Relaxed structures: I4/mmm Rb2HgO2(001) on Pm-3m CsPbBr3(110)

6 cells of Rb2HgO2(001) on 2 of CsPbBr3(110), with [010] along [1-10]; the film is strained by +1.7% and −4.1% in the plane and +0.7% along its normal. The learned potential PET-MAD placed the film on the substrate, for up to three pairs of terminations. DFT then relaxed up to 6 Å on each side of the interface, with the rest of the substrate held and the rest of the film rigid, and the same atoms of each slab alone.

The interface (30 Br, 10 Cs, 18 Hg, 36 O, 10 Pb and 36 Rb atoms), relaxed in r2SCAN+rVV10:
140
Lattice="0 8.3162 0 -11.7609 0 0 0 0 56" pbc="T T F"
Br -8.824 7.054 7.255
Br -2.944 7.054 7.255
Pb -8.827 4.54 8.468
Pb -2.947 4.54 8.468
Br -5.885 4.296 8.865
Br -0.004 4.296 8.865
Cs -5.883 8.3 9.039
Cs -0.003 8.3 9.039
Br -8.829 1.883 10.461
Br -2.949 1.883 10.461
Br -8.817 5.786 11.011
Br -2.936 5.786 11.011
Pb -8.821 0 12.738
Br -5.88 0 12.738
Pb -2.94 0 12.738
Br 0 0 12.738
Cs -5.88 4.158 12.738
Cs 0 4.158 12.738
Br -8.821 2.079 14.817
Br -2.94 2.079 14.817
Br -8.821 6.237 14.817
Br -2.94 6.237 14.817
Cs -5.88 0 16.896
Cs 0 0 16.896
Pb -8.821 4.158 16.896
Br -5.88 4.158 16.896
Pb -2.94 4.158 16.896
Br 0 4.158 16.896
Br -8.821 2.079 18.975
Br -2.94 2.079 18.975
Br -8.821 6.237 18.975
Br -2.94 6.237 18.975
Pb -8.821 0 21.054
Br -5.88 0 21.054
Pb -2.94 0 21.054
Br 0 0 21.054
Cs -5.88 4.158 21.054
Cs 0 4.158 21.054
Br -8.799 5.756 22.787
Br -2.959 5.789 22.829
Br -8.798 1.849 23.384
Br -2.96 1.85 23.38
Cs -5.859 8.116 24.723
Cs -0.019 8.163 24.7
Br 0 4.267 24.96
Br -5.875 4.286 25.061
Pb -8.823 4.441 25.304
Pb -2.932 4.427 25.335
Br -8.847 7.025 26.449
Br -2.905 6.957 26.577
Rb -8.688 1.177 29.401
Rb -4.744 1.209 29.427
Rb -0.863 1.212 29.432
Rb -4.772 5.422 29.387
Rb -0.843 5.428 29.364
Rb -8.683 5.415 29.548
O -2.803 3.324 29.836
O -10.656 3.289 29.875
O -6.716 3.282 29.887
O -10.67 7.485 29.942
O -6.702 7.487 29.934
O -2.803 7.476 29.978
Hg -10.653 3.292 31.843
Hg -2.806 3.321 31.808
Hg -6.722 3.287 31.853
Hg -10.67 7.476 31.904
Hg -6.707 7.479 31.897
Hg -2.805 7.465 31.935
O -10.649 3.3 33.812
O -6.73 3.299 33.822
O -2.809 3.305 33.778
O -10.654 7.461 33.87
O -6.726 7.462 33.864
O -2.809 7.457 33.901
Rb -8.689 1.224 34.269
Rb -4.769 1.224 34.269
Rb -0.849 1.224 34.269
Rb -8.689 5.382 34.269
Rb -4.769 5.382 34.269
Rb -0.849 5.382 34.269
Rb -10.649 3.303 36.626
Rb -6.729 3.303 36.626
Rb -2.809 3.303 36.626
Rb -10.649 7.461 36.626
Rb -6.729 7.461 36.626
Rb -2.809 7.461 36.626
O -8.689 1.223 37.055
O -4.769 1.223 37.055
O -0.848 1.223 37.055
O -8.689 5.381 37.055
O -4.769 5.381 37.055
O -0.848 5.381 37.055
Hg -8.689 1.223 39.039
Hg -4.769 1.223 39.039
Hg -0.849 1.223 39.039
Hg -8.689 5.381 39.039
Hg -4.769 5.381 39.039
Hg -0.849 5.381 39.039
O -8.689 1.223 41.022
O -4.769 1.223 41.022
O -0.848 1.223 41.022
O -8.689 5.381 41.022
O -4.769 5.381 41.022
O -0.848 5.381 41.022
Rb -10.649 3.303 41.451
Rb -6.729 3.303 41.451
Rb -2.809 3.303 41.451
Rb -10.649 7.461 41.451
Rb -6.729 7.461 41.451
Rb -2.809 7.461 41.451
Rb -8.689 1.224 43.808
Rb -4.769 1.224 43.808
Rb -0.849 1.224 43.808
Rb -8.689 5.382 43.808
Rb -4.769 5.382 43.808
Rb -0.849 5.382 43.808
O -10.649 3.302 44.237
O -6.729 3.302 44.237
O -2.808 3.302 44.237
O -10.649 7.46 44.237
O -6.729 7.46 44.237
O -2.808 7.46 44.237
Hg -10.647 3.305 46.206
Hg -6.727 3.305 46.206
Hg -2.807 3.305 46.206
Hg -10.647 7.463 46.206
Hg -6.727 7.463 46.206
Hg -2.807 7.463 46.206
O -10.643 3.306 48.176
O -6.723 3.306 48.176
O -2.802 3.306 48.176
O -10.643 7.464 48.176
O -6.723 7.464 48.176
O -2.802 7.464 48.176
Rb -8.685 1.226 48.689
Rb -4.765 1.226 48.689
Rb -0.845 1.226 48.689
Rb -8.685 5.385 48.689
Rb -4.765 5.385 48.689
Rb -0.845 5.385 48.689

The strained slab of I4/mmm Rb2HgO2(001) alone (18 Hg, 36 O and 36 Rb atoms), relaxed in r2SCAN+rVV10:
90
Lattice="0 8.3162 0 -11.7609 0 0 0 0 33.6" pbc="T T F"
Rb -8.68 1.222 7.209
Rb -4.76 1.222 7.21
Rb -0.839 1.221 7.211
Rb -8.68 5.379 7.211
Rb -4.76 5.38 7.211
Rb -0.837 5.379 7.209
O -10.639 3.302 7.669
O -6.719 3.302 7.669
O -2.798 3.302 7.669
O -10.638 7.46 7.669
O -6.718 7.461 7.669
O -2.797 7.46 7.669
Hg -10.645 3.296 9.637
Hg -6.725 3.296 9.637
Hg -2.804 3.296 9.637
Hg -10.645 7.454 9.637
Hg -6.725 7.455 9.637
Hg -2.804 7.454 9.637
O -10.652 3.29 11.604
O -6.731 3.29 11.604
O -2.811 3.29 11.604
O -10.651 7.448 11.604
O -6.731 7.448 11.604
O -2.811 7.448 11.604
Rb -8.69 1.211 12.044
Rb -4.77 1.211 12.044
Rb -0.85 1.211 12.044
Rb -8.69 5.37 12.044
Rb -4.77 5.37 12.044
Rb -0.85 5.37 12.044
Rb -10.65 3.291 14.4
Rb -6.73 3.291 14.4
Rb -2.81 3.291 14.4
Rb -10.65 7.449 14.4
Rb -6.73 7.449 14.4
Rb -2.81 7.449 14.4
O -8.69 1.211 14.83
O -4.769 1.211 14.83
O -0.849 1.211 14.83
O -8.69 5.369 14.83
O -4.769 5.369 14.83
O -0.849 5.369 14.83
Hg -8.69 1.211 16.814
Hg -4.77 1.211 16.814
Hg -0.85 1.211 16.814
Hg -8.69 5.369 16.814
Hg -4.77 5.369 16.814
Hg -0.85 5.369 16.814
O -8.69 1.211 18.797
O -4.77 1.211 18.797
O -0.849 1.211 18.797
O -8.69 5.369 18.797
O -4.77 5.369 18.797
O -0.849 5.369 18.797
Rb -10.65 3.29 19.226
Rb -6.73 3.29 19.226
Rb -2.81 3.29 19.226
Rb -10.65 7.449 19.226
Rb -6.73 7.449 19.226
Rb -2.81 7.449 19.226
Rb -8.69 1.212 21.582
Rb -4.77 1.212 21.582
Rb -0.85 1.212 21.582
Rb -8.69 5.37 21.582
Rb -4.77 5.37 21.582
Rb -0.85 5.37 21.582
O -10.65 3.29 22.012
O -6.73 3.29 22.012
O -2.809 3.29 22.012
O -10.65 7.448 22.012
O -6.73 7.448 22.012
O -2.809 7.448 22.012
Hg -10.648 3.292 23.98
Hg -6.728 3.292 23.98
Hg -2.808 3.292 23.98
Hg -10.648 7.451 23.98
Hg -6.728 7.451 23.98
Hg -2.808 7.451 23.98
O -10.644 3.294 25.951
O -6.724 3.294 25.951
O -2.803 3.294 25.951
O -10.644 7.452 25.951
O -6.724 7.452 25.951
O -2.803 7.452 25.951
Rb -8.686 1.214 26.464
Rb -4.766 1.214 26.464
Rb -0.846 1.214 26.464
Rb -8.686 5.372 26.464
Rb -4.766 5.372 26.464
Rb -0.846 5.372 26.464
